Relaxed structures: R-3m PtCoO2(0001) on P-6m2 WC(10-10)

6 cells of PtCoO2(0001) on 5 of WC(10-10), with [1-210] along [0001]; the film is strained by +0.6% and −0.7% in the plane and +0.2% along its normal. The learned potential PET-MAD placed the film on the substrate, for up to three pairs of terminations. DFT then relaxed up to 6 Å on each side of the interface, with the rest of the substrate held and the rest of the film rigid, and the same atoms of each slab alone.

The interface (25 C, 12 Co, 24 O, 12 Pt and 25 W atoms), relaxed in r2SCAN+rVV10:
98
Lattice="2.8329 0 0 0 14.5245 0 0 0 35.84" pbc="T T F"
W 2.83 0 6.667
W 2.83 2.905 6.667
W 2.83 5.809 6.667
W 2.83 8.714 6.667
W 2.83 11.619 6.667
C 1.413 1.452 7.393
C 1.413 4.357 7.393
C 1.413 7.262 7.393
C 1.413 10.167 7.393
C 1.413 13.072 7.393
W 2.831 1.452 9.098
W 2.831 4.357 9.098
W 2.831 7.262 9.098
W 2.831 10.167 9.098
W 2.831 13.072 9.098
C 1.411 0 9.954
C 1.411 2.905 9.954
C 1.411 5.81 9.954
C 1.411 8.715 9.954
C 1.411 11.62 9.954
W 0 0 11.628
W 0 2.905 11.628
W 0 5.81 11.628
W 0 8.715 11.628
W 0 11.62 11.628
C 1.416 1.452 12.467
C 1.416 4.357 12.467
C 1.416 7.262 12.467
C 1.416 10.167 12.467
C 1.416 13.072 12.467
W 2.832 1.455 14.136
W 2.825 4.358 14.129
W 2.832 7.26 14.136
W 0.003 10.168 14.156
W 0.004 13.071 14.156
C 1.419 0.007 14.987
C 1.407 2.908 14.971
C 1.407 5.806 14.971
C 1.418 8.708 14.986
C 1.428 11.62 15.021
W 2.822 2.913 16.634
W 2.823 5.801 16.633
W 2.825 0.016 16.659
W 2.822 8.697 16.657
W 0.044 11.619 16.729
C 1.351 1.505 17.366
C 1.43 4.358 17.357
C 1.351 7.211 17.366
C 1.457 10.096 17.4
C 1.456 13.141 17.4
Pt 0.803 1.837 19.279
Pt 1.766 4.367 19.309
Pt 0.801 6.894 19.279
Pt 1.739 9.414 19.304
Pt 1.735 13.839 19.302
Pt 0.287 11.626 19.375
O 0.506 1.941 21.397
O 1.913 4.361 21.415
O 0.499 6.779 21.398
O 1.885 9.2 21.429
O 1.883 14.044 21.426
O 0.465 11.624 21.512
Co 0.479 0.331 22.382
Co 1.91 2.743 22.373
Co 0.498 5.161 22.377
Co 1.904 7.573 22.378
Co 0.472 9.996 22.413
Co 1.887 12.431 22.431
O 1.897 1.129 23.353
O 0.494 3.54 23.352
O 1.912 5.957 23.352
O 0.485 8.364 23.358
O 1.889 10.797 23.38
O 0.471 13.249 23.373
Pt 1.901 1.126 25.366
Pt 0.485 3.546 25.366
Pt 1.901 5.967 25.366
Pt 0.485 8.388 25.366
Pt 1.901 10.809 25.366
Pt 0.485 13.229 25.366
O 1.907 1.132 27.335
O 0.49 3.553 27.335
O 1.907 5.973 27.335
O 0.49 8.394 27.335
O 1.907 10.815 27.335
O 0.49 13.236 27.335
Co 0.489 1.932 28.334
Co 1.905 4.352 28.334
Co 0.489 6.773 28.334
Co 1.905 9.194 28.334
Co 0.489 11.615 28.334
Co 1.905 14.036 28.334
O 0.489 0.314 29.206
O 1.905 2.735 29.206
O 0.489 5.156 29.206
O 1.905 7.576 29.206
O 0.489 9.997 29.206
O 1.905 12.418 29.206

The strained slab of R-3m PtCoO2(0001) alone (12 Co, 24 O and 12 Pt atoms), relaxed in r2SCAN+rVV10:
48
Lattice="2.8329 0 0 0 14.5245 0 0 0 23.04" pbc="T T F"
Pt 0.439 1.92 6.59
Pt 1.855 4.341 6.59
Pt 0.439 6.761 6.59
Pt 1.855 9.182 6.59
Pt 0.439 11.603 6.59
Pt 1.855 14.024 6.59
O 0.438 1.937 8.659
O 1.855 4.358 8.659
O 0.438 6.779 8.659
O 1.855 9.2 8.659
O 0.438 11.62 8.659
O 1.855 14.041 8.659
Co 0.438 0.318 9.622
Co 1.855 2.739 9.622
Co 0.438 5.159 9.622
Co 1.855 7.58 9.622
Co 0.438 10.001 9.622
Co 1.855 12.422 9.622
O 1.855 1.118 10.596
O 0.438 3.538 10.596
O 1.855 5.959 10.596
O 0.438 8.38 10.596
O 1.855 10.801 10.596
O 0.438 13.221 10.596
Pt 1.857 1.12 12.605
Pt 0.441 3.541 12.605
Pt 1.857 5.961 12.605
Pt 0.441 8.382 12.605
Pt 1.857 10.803 12.605
Pt 0.441 13.224 12.605
O 1.863 1.126 14.575
O 0.447 3.547 14.575
O 1.863 5.968 14.575
O 0.447 8.389 14.575
O 1.863 10.809 14.575
O 0.447 13.23 14.575
Co 0.445 1.926 15.574
Co 1.861 4.347 15.574
Co 0.445 6.767 15.574
Co 1.861 9.188 15.574
Co 0.445 11.609 15.574
Co 1.861 14.03 15.574
O 0.445 0.308 16.446
O 1.861 2.729 16.446
O 0.445 5.15 16.446
O 1.861 7.571 16.446
O 0.445 9.991 16.446
O 1.861 12.412 16.446
